Relaxed structures: amorphous Fe74Co13Nb13

A learned potential made each cell by melting and quenching, and DFT then relaxed it at 0 K.

A cell of the glass, with its volume free (13 Co, 74 Fe and 13 Nb atoms), relaxed in r2SCAN:
100
Lattice="10.8214 0 0 0 10.8214 0 0 0 10.8214" pbc="T T T"
Nb 4.973 10.324 0.043
Fe 2.749 0.727 0.126
Co 0.257 0.523 0.222
Fe 10.1 3.091 0.512
Fe 8.892 0.982 0.634
Fe 8.589 7.565 0.823
Fe 2.282 6.822 0.942
Fe 7.599 9.915 0.948
Co 6.539 1.357 1.118
Fe 1.521 2.443 1.196
Co 6.102 8.185 1.238
Fe 4.202 2.254 1.414
Nb 5.841 4.099 1.412
Fe 10.066 9.489 1.472
Fe 8.555 4.924 1.702
Fe 0.041 5.751 1.69
Fe 4.645 6.434 1.667
Fe 3.665 8.746 1.702
Nb 2.754 4.531 2.092
Co 1.663 10.434 2.052
Co 8.306 2.718 2.169
Co 3.801 0.416 2.547
Fe 10.64 1.146 2.471
Fe 7.018 6.378 2.612
Fe 1.209 8.216 2.698
Fe 5.877 10.203 2.899
Fe 8.326 0.385 3.034
Fe 9.603 7.33 3.032
Fe 0.055 3.628 3.058
Fe 7.771 8.774 3.131
Fe 6.245 1.932 3.283
Fe 2.167 2.02 3.424
Fe 5.422 7.805 3.591
Fe 2.984 6.812 3.729
Co 4.273 3.119 3.779
Fe 6.99 4.277 3.879
Fe 10.5 9.748 3.864
Fe 4.93 5.414 4.03
Fe 3.703 9.241 4.02
Fe 9.247 5.195 4.128
Fe 0.684 6.088 4.206
Fe 8.66 2.641 4.415
Fe 1.927 10.658 4.384
Fe 2.118 4.231 4.499
Fe 4.576 0.717 4.708
Nb 10.668 1.263 5.002
Fe 7.13 0.716 5.221
Nb 7.397 6.874 5.221
Fe 8.535 9.66 5.222
Fe 10.212 7.889 5.324
Fe 1.81 8.39 5.387
Fe 5.966 9.369 5.613
Nb 5.843 2.882 5.763
Nb 2.74 2.081 6.039
Nb 0.085 3.997 6.002
Fe 3.685 4.684 6.095
Nb 4.338 7.383 6.059
Fe 8.165 4.177 6.255
Fe 3.653 10.092 6.291
Fe 1.733 6.252 6.613
Fe 1.309 10.426 6.627
Co 8.791 1.902 6.726
Fe 9.504 6.128 6.734
Fe 5.996 5.159 6.837
Fe 9.82 10.486 7.091
Co 5.303 0.917 7.208
Fe 8.401 8.271 7.238
Fe 0.513 1.825 7.41
Nb 7.377 10.453 7.651
Nb 0.177 8.216 7.905
Fe 4.36 3.223 7.951
Fe 2.738 8.6 7.978
Co 7.055 2.78 8.143
Fe 2.04 4.06 8.124
Co 4.009 5.976 8.138
Fe 6.303 7.189 8.069
Fe 5.012 9.443 8.282
Fe 7.881 5.167 8.468
Nb 3.116 0.703 8.55
Fe 9.855 3.577 8.564
Fe 0.12 5.654 8.551
Fe 0.742 10.673 8.907
Fe 9.385 1.31 9.079
Co 2.094 6.704 9.237
Fe 8.856 7.242 9.234
Fe 5.698 4.55 9.368
Fe 0.976 2.302 9.632
Fe 7.151 0.627 9.788
Fe 6.955 8.712 9.791
Fe 9.368 9.633 9.794
Fe 5.277 2.039 9.905
Fe 4.463 7.662 10.045
Fe 3.23 3.155 10.232
Fe 7.755 3.264 10.436
Fe 9.443 5.269 10.416
Fe 3.756 5.377 10.513
Nb 1.86 9.114 10.531
Fe 1.167 4.693 10.563
Co 0.072 7.28 10.637
Fe 6.871 6.179 10.674

A cell of the glass, with its volume free (13 Co, 74 Fe and 13 Nb atoms), relaxed in r2SCAN:
100
Lattice="10.8102 0 0 0 10.8102 0 0 0 10.8102" pbc="T T T"
Fe 3.489 8.673 0.103
Co 8.265 2.292 0.339
Fe 10.197 8.993 0.252
Fe 5.853 8.053 0.409
Fe 8.291 7.294 0.505
Fe 1.514 10.206 0.582
Fe 4.064 5.879 0.66
Fe 3.562 0.56 0.821
Nb 10.395 1.153 0.839
Fe 10.532 6.112 1.159
Nb 7.859 10.082 1.181
Fe 5.967 1.44 1.327
Fe 3.926 2.892 1.452
Fe 6.435 5.959 1.464
Nb 1.862 4.504 1.681
Fe 5.23 9.867 1.807
Fe 10.095 3.59 2.006
Fe 7.218 3.749 1.997
Nb 1.448 7.713 2.227
Fe 1.791 1.558 2.383
Fe 4.268 7.56 2.408
Fe 2.924 9.718 2.434
Fe 8.54 5.736 2.507
Fe 9.549 8.004 2.466
Fe 8.265 1.633 2.642
Fe 0.071 10.167 2.559
Fe 4.724 4.91 2.746
Fe 6.894 8.101 2.841
Fe 6.595 0.091 3.443
Fe 4.052 0.915 3.456
Fe 10.727 5.824 3.536
Fe 10.436 1.645 3.689
Fe 3.224 3.251 3.749
Nb 5.959 2.668 3.82
Fe 8.857 9.959 3.793
Fe 2.785 5.838 3.892
Fe 0.872 3.696 4.132
Fe 6.788 5.296 4.203
Fe 4.705 9.469 4.158
Fe 1.831 10.427 4.268
Nb 8.837 3.753 4.414
Fe 0.107 8.514 4.476
Fe 5.222 7.071 4.57
Nb 8.572 7.091 4.807
Co 2.859 8.228 4.794
Fe 6.973 9.256 5.149
Fe 4.598 4.712 5.203
Fe 8.235 1.045 5.251
Co 1.906 1.824 5.302
Fe 10.737 0.149 5.425
Fe 1.19 6.63 5.465
Fe 5.699 0.544 5.669
Fe 4.201 2.386 5.843
Co 2.334 4.257 6.006
Co 10.639 4.876 6.003
Fe 6.51 3.542 6.145
Fe 9.222 9.317 6.148
Fe 3.21 10.698 6.214
Fe 10.415 2.534 6.285
Fe 3.462 6.618 6.436
Co 8.235 5.187 6.542
Fe 5.021 8.863 6.466
Nb 5.948 6.165 6.987
Nb 1.019 9.166 6.989
Fe 10.045 6.962 7.063
Fe 7.535 7.976 7.115
Fe 8.217 2.391 7.406
Fe 9.668 0.41 7.542
Co 1.149 1.028 7.56
Fe 4.161 4.33 7.72
Nb 7.208 10.502 7.655
Fe 3.143 2.017 7.935
Co 5.679 2.265 7.859
Co 3.232 8.51 7.934
Co 4.778 0.063 7.98
Fe 1.235 3.437 7.982
Nb 1.513 5.973 8.096
Fe 9.81 4.572 8.231
Fe 7.133 4.2 8.549
Fe 9.71 8.86 8.529
Fe 8.292 6.509 8.687
Fe 5.457 8.428 8.759
Fe 10.114 2.304 9.171
Fe 3.87 6.493 9.169
Fe 2.805 10.553 9.168
Fe 0.344 10.69 9.401
Co 1.401 8.442 9.588
Fe 6.815 1.456 9.669
Fe 10.398 6.703 9.693
Fe 7.651 8.814 9.664
Co 8.831 0.192 9.756
Fe 6.254 6.233 9.751
Co 4.335 1.82 9.894
Fe 2.909 4.148 9.876
Fe 5.436 10.388 10.248
Fe 1.8 1.955 10.28
Fe 0.413 4.276 10.301
Nb 5.622 3.841 10.584
Nb 8.592 4.711 10.714
Fe 1.833 6.452 10.719

A cell of the glass, with its volume free (13 Co, 74 Fe and 13 Nb atoms), relaxed in r2SCAN:
100
Lattice="10.8107 0 0 0 10.8107 0 0 0 10.8107" pbc="T T T"
Fe 4.32 7.914 0.009
Co 5.063 10.52 0.004
Nb 6.092 2.312 0.096
Fe 3.46 3.603 0.12
Fe 9.325 9.755 0.331
Fe 0.836 8.101 0.411
Fe 6.841 8.983 0.43
Fe 10.015 4.176 0.49
Fe 8.748 7.477 0.748
Nb 5.352 5.197 0.846
Co 2.975 9.905 0.754
Fe 2.753 6.161 0.901
Fe 2.295 1.585 1.441
Fe 1.483 4.086 1.358
Co 7.972 5.134 1.356
Fe 7.021 0.429 1.523
Co 0.001 6.228 1.543
Fe 0.03 2.177 1.65
Fe 8.442 2.783 1.823
Fe 0.81 10.269 1.77
Fe 4.625 1.155 1.947
Fe 6.392 7.205 1.851
Fe 9.343 0.433 2.133
Fe 4.914 9.151 2.176
Fe 6.161 3.197 2.549
Fe 3.846 3.989 2.47
Co 2.145 8.095 2.474
Fe 10.154 8.626 2.523
Fe 7.745 9.312 2.82
Fe 4.165 6.698 2.941
Co 2.021 5.467 3.144
Fe 2.998 10.66 3.138
Fe 10.427 4.413 3.154
Nb 8.532 6.572 3.215
Fe 0.816 0.718 3.602
Fe 6.071 5.364 3.628
Nb 1.916 2.846 3.753
Nb 7.4 1.327 3.906
Co 8.144 4.076 3.875
Fe 0.312 6.86 3.912
Fe 9.824 2.209 3.957
Fe 5.431 10.519 4.041
Fe 4.617 2.199 4.294
Fe 6.241 7.931 4.274
Fe 3.813 8.782 4.408
Fe 9.533 10.513 4.407
Nb 1.07 9.29 4.772
Fe 3.959 4.693 4.929
Fe 2.486 6.853 4.929
Fe 9.185 8.131 4.961
Fe 7.419 9.794 5.348
Fe 1.075 4.835 5.429
Fe 9.617 5.761 5.436
Fe 6.643 3.49 5.595
Co 7.276 5.883 5.652
Co 4.71 6.898 5.699
Nb 3.282 0.363 5.866
Nb 0.486 1.224 5.976
Fe 6.045 1.031 6.068
Fe 2.618 2.967 6.142
Fe 8.654 1.067 6.311
Nb 9.338 3.485 6.255
Fe 0.596 7.463 6.509
Fe 5.129 9.456 6.523
Fe 2.841 8.482 6.696
Co 4.779 3.014 6.813
Fe 9.662 9.507 6.767
Fe 6.765 7.787 7.019
Fe 2.724 5.727 7.215
Co 5.347 5.313 7.289
Fe 8.956 7.117 7.383
Fe 10.699 5.576 7.648
Fe 1.1 9.944 7.64
Fe 7.291 10.388 7.607
Co 1.021 3.522 7.665
Fe 7.754 4.926 7.832
Fe 2.217 1.319 8.114
Fe 4.466 7.483 8.123
Fe 10.488 1.654 8.223
Fe 7.662 2.191 8.301
Nb 5.068 1.027 8.373
Fe 3.206 3.476 8.604
Fe 3.397 9.834 8.779
Fe 9.386 10.637 8.831
Fe 9.787 3.749 8.946
Fe 10.588 8.2 9.004
Fe 5.803 9.173 9.01
Co 5.599 3.868 9.053
Fe 2.18 7.75 9.071
Fe 8.206 8.589 9.153
Fe 3.923 5.66 9.474
Nb 6.658 6.597 9.702
Nb 1.249 5.355 9.785
Fe 9.404 6.063 9.75
Fe 7.28 0.174 9.899
Fe 1.07 2.635 10.117
Fe 7.772 4.031 10.137
Nb 0.896 10.727 10.136
Fe 3.371 1.28 10.237
Fe 9.202 1.727 10.506

A cell of the glass, with its volume free (13 Co, 74 Fe and 13 Nb atoms), relaxed in r2SCAN:
100
Lattice="10.8023 0 0 0 10.8023 0 0 0 10.8023" pbc="T T T"
Fe 10.643 6.548 0.022
Fe 6.226 0.26 0.197
Fe 3.961 7.537 0.173
Fe 8.42 3.347 0.254
Fe 4.691 5.162 0.328
Fe 0.075 9.201 0.43
Fe 8.234 7.445 0.463
Nb 3.692 1.124 0.662
Fe 5.979 2.748 0.749
Fe 2.623 9.532 0.812
Fe 7.087 5.187 0.938
Fe 1.668 7.309 1.287
Co 1.207 0.438 1.478
Fe 3.276 3.604 1.564
Fe 9.469 5.267 1.634
Fe 4.884 9.563 1.557
Fe 7.951 1.238 1.695
Fe 5.703 7.154 1.693
Fe 1.031 4.741 1.791
Nb 10.41 2.521 1.912
Fe 7.355 9.358 1.907
Co 3.33 5.948 2.23
Fe 9.885 7.62 2.309
Fe 5.722 0.91 2.561
Nb 9.723 10.366 2.613
Nb 5.344 4.438 2.833
Fe 1.205 9.174 2.776
Fe 1.891 2.224 2.883
Nb 8.036 3.725 2.964
Fe 7.524 6.551 3.03
Fe 3.479 8.13 2.981
Fe 3.271 10.603 3.184
Fe 1.059 6.672 3.514
Co 5.951 8.881 3.756
Fe 3.999 2.131 3.869
Fe 2.487 4.398 3.91
Fe 7.516 0.077 4.045
Fe 9.191 1.664 4.145
Fe 5.191 6.599 4.133
Fe 10.794 3.748 4.164
Fe 8.294 8.515 4.2
Fe 0.847 0.497 4.295
Fe 9.39 5.99 4.502
Fe 6.456 2.45 4.558
Fe 10.603 8.538 4.634
Co 3.019 6.537 4.844
Fe 5.349 0.102 4.89
Fe 6.894 5.042 5.053
Fe 2.054 8.857 5.154
Fe 4.52 4.08 5.282
Fe 8.627 3.546 5.622
Fe 4.472 8.61 5.595
Fe 9.479 10.394 5.556
Fe 3.141 0.239 5.656
Fe 0.613 6.555 5.834
Co 6.95 7.236 5.784
Nb 2.08 2.609 5.939
Fe 10.238 1.871 6.237
Co 4.776 1.92 6.325
Fe 7.115 9.465 6.339
Fe 0.05 4.239 6.481
Fe 4.805 6.044 6.539
Fe 2.432 5.048 6.563
Co 9.227 7.992 6.572
Nb 7.418 1.175 6.673
Fe 1.06 0.185 6.832
Co 8.835 5.669 6.865
Fe 6.534 3.587 6.994
Fe 2.665 7.336 7.117
Fe 0.521 8.698 7.268
Fe 4.959 10.587 7.299
Co 2.823 9.624 7.615
Fe 4.24 3.712 7.689
Co 6.743 5.748 7.824
Nb 5.086 8.064 8.155
Nb 9.549 10.68 8.18
Fe 3.019 1.36 8.313
Nb 9.045 3.262 8.336
Nb 0.348 5.993 8.337
Fe 0.551 2.058 8.432
Fe 7.726 7.901 8.488
Fe 1.941 3.906 8.63
Fe 6.817 10.237 8.737
Fe 3.691 5.784 8.839
Fe 5.413 1.657 8.914
Fe 9.931 8.254 9.285
Fe 6.367 4.036 9.513
Nb 1.979 8.037 9.528
Fe 1.474 10.67 9.542
Fe 7.651 1.59 9.647
Fe 8.634 5.585 9.678
Fe 4.224 10.052 9.712
Fe 3.88 3.286 9.987
Co 6.19 6.47 9.97
Fe 10.68 4.048 10.333
Fe 6.213 8.681 10.516
Nb 10.031 1.1 10.579
Co 8.429 9.853 10.582
Co 2.207 5.347 10.659
Fe 1.622 2.501 10.76
